Relaxed structures from a DFT study of the aqueous cleavage of the Si-F bond of SiH3-F by acid hydrolysis with H3O⁺; 3 further explicit waters

They can include metastable forms and fragments. Learned potentials proposed many of the starting structures.

The reactants' complex (1 F, 12 H, 4 O and 1 Si atoms, charge +1, singlet), relaxed in B3LYP-D4 in a continuum of water:
18
pbc="F F F"
Si -1.407 2.017 -0.067
F -3.036 2.266 -0.086
O -1.113 -1.614 -1.502
O 1.224 1.525 -0.06
O 1.161 -1.048 -0.438
O 1.349 -2.174 1.865
H -1.079 1.659 -1.459
H -1.221 0.921 0.901
H -0.847 3.309 0.371
H -1.836 -1.582 -0.854
H 1.221 -0.045 -0.292
H -1.358 -0.962 -2.179
H 1.706 2.015 -0.748
H 1.654 1.773 0.776
H 0.246 -1.257 -0.851
H 1.217 -1.508 0.477
H 0.503 -2.19 2.343
H 1.618 -3.105 1.801

The products' complex (1 F, 12 H, 4 O and 1 Si atoms, charge +1, singlet), relaxed in B3LYP-D4 in a continuum of water:
18
pbc="F F F"
Si -2.016 -2.098 0.241
F 0.569 2.729 -0.854
O 1.66 -0.968 0.332
O -1.556 1.666 -0.345
O -1.016 -0.768 0.106
O 2.43 1.522 -0.06
H -1.864 -2.718 1.579
H -3.388 -1.58 0.058
H -1.688 -3.095 -0.805
H 2.175 0.555 0.074
H 2.034 -1.592 -0.313
H 1.938 -1.304 1.201
H -0.64 2.142 -0.556
H -1.931 2.067 0.461
H -0.031 -0.874 0.198
H -1.365 0.669 -0.145
H 3.151 1.544 -0.713
H 1.537 2.104 -0.459

An intermediate (1 F, 12 H, 4 O and 1 Si atoms, charge +1, singlet), relaxed in B3LYP-D4 in a continuum of water:
18
pbc="F F F"
Si 2.473 -0.039 -0.715
F 4.065 -0.438 -0.353
O 0.341 0.534 -1.265
O -0.708 1.848 1.005
O -1.56 -0.493 1.537
O -1.335 -1.68 -0.705
H 2.304 -0.827 -1.95
H 2.616 1.424 -0.839
H 1.814 -0.547 0.505
H -0.239 -0.257 -1.227
H -0.02 1.124 -0.569
H -0.913 -2.554 -0.656
H -1.381 2.547 0.945
H -0.038 2.178 1.628
H -2.485 -0.477 1.845
H -1.252 0.48 1.367
H -1.517 -1.011 0.643
H -2.164 -1.814 -1.195
